Relaxed surfaces of Zr4AlN2 (P63/mmc)

Miller indices refer to the conventional cell with roughly a = 3.3 Å, c = 24.7 Å. A slab's termination, or an adsorbate's site, needn't be the most stable one. Unless it was free, the lattice is the bulk crystal's, which may come from another functional.

A (20-23) slab (16 Al, 32 N and 64 Zr atoms, net moment 9 μB), relaxed in r2SCAN with the first 57 atoms held:
112
Lattice="3.2638 0 0 1.6319 50.5334 0 0 0 29.2399" pbc="T T F"
Al 1.632 43.13 11.912
Zr 3.264 15.498 11.987
N 1.632 21.478 12.049
Zr 3.264 28.092 12.219
N 3.264 39.436 12.239
Zr 1.632 0.238 12.257
Zr 1.632 12.832 12.489
Zr 1.632 35.33 12.496
N 3.264 8.726 12.746
Zr 1.632 47.924 12.728
Zr 3.264 20.07 12.765
N 1.632 26.684 12.936
Zr 3.264 32.664 12.998
Al 1.632 5.032 13.073
Al 1.632 17.626 13.305
Zr 1.632 40.528 13.38
N 3.264 46.507 13.443
Zr 3.264 2.588 13.613
N 3.264 13.932 13.632
Zr 3.264 25.268 13.65
Zr 1.632 9.826 13.889
Zr 3.264 37.861 13.882
Zr 1.632 22.42 14.121
N 1.632 33.755 14.139
Zr 1.632 45.1 14.159
N 1.632 1.181 14.329
Zr 3.264 7.16 14.391
Al 3.264 30.062 14.466
Al 3.264 42.655 14.698
Zr 1.632 15.024 14.774
N 3.264 21.003 14.836
Zr 1.632 27.617 15.006
N 1.632 38.962 15.025
Zr 1.632 50.297 15.043
Zr 3.264 12.358 15.276
Zr 3.264 34.856 15.282
N 1.632 8.251 15.532
Zr 3.264 47.45 15.514
Zr 1.632 19.596 15.552
N 3.264 26.21 15.722
Zr 1.632 32.19 15.784
Al 3.264 4.558 15.859
Al 3.264 17.152 16.092
Zr 3.264 40.053 16.167
N 1.632 46.033 16.229
Zr 1.632 2.114 16.399
N 1.632 13.458 16.419
Zr 1.632 24.793 16.437
Zr 3.264 9.352 16.675
Zr 1.632 37.387 16.669
Zr 3.264 21.946 16.908
N 3.264 33.281 16.926
Zr 3.264 44.625 16.945
N 3.264 0.706 17.115
Zr 1.632 6.686 17.177
Al 1.632 29.587 17.253
Al 1.632 42.181 17.485
Al 1.632 5.864 8.011
Zr 3.264 3.459 8.187
N 1.632 2.06 8.706
Zr 3.264 8.081 8.97
Al 3.264 30.891 9.44
Zr 3.264 0.76 9.532
Zr 1.632 28.474 9.57
N 1.632 9.182 9.945
Zr 3.264 13.406 9.873
N 3.264 27.071 10.082
Zr 3.264 48.363 10.052
Al 3.264 5.49 10.397
Zr 1.632 33.141 10.354
N 1.632 46.984 10.6
Zr 1.632 3.096 10.845
N 1.632 14.502 10.793
Zr 1.632 25.773 10.915
Zr 3.264 10.293 11.064
N 3.264 34.233 11.331
Zr 1.632 38.412 11.257
Zr 3.264 45.627 11.387
Zr 3.264 22.845 11.459
N 3.264 1.651 11.553
Zr 1.632 7.597 11.635
Al 1.632 30.516 11.802
Zr 3.264 14.587 17.53
N 1.632 20.533 17.609
Zr 3.264 49.866 17.706
Zr 3.264 27.111 17.772
N 3.264 38.451 17.82
Zr 1.632 11.892 18.101
Zr 1.632 34.418 18.07
Zr 3.264 19.089 18.32
Zr 1.632 46.925 18.264
N 3.264 7.682 18.372
Zr 3.264 31.736 18.544
N 1.632 25.743 18.554
Al 1.632 16.695 18.766
Zr 1.632 39.607 18.9
Zr 3.264 24.365 19.111
N 3.264 45.629 19.091
N 3.264 13.003 19.22
Zr 1.632 8.779 19.292
Zr 1.632 21.427 19.63
Zr 3.264 36.967 19.556
Zr 1.632 44.218 19.622
N 1.632 32.738 19.743
Al 3.264 41.833 19.951
Zr 1.632 14.103 20.195
N 3.264 20.128 20.459
Zr 3.264 33.831 20.676
N 1.632 38.134 20.675
Zr 1.632 18.729 20.977
Al 3.264 16.323 21.15
Zr 3.264 39.274 21.546
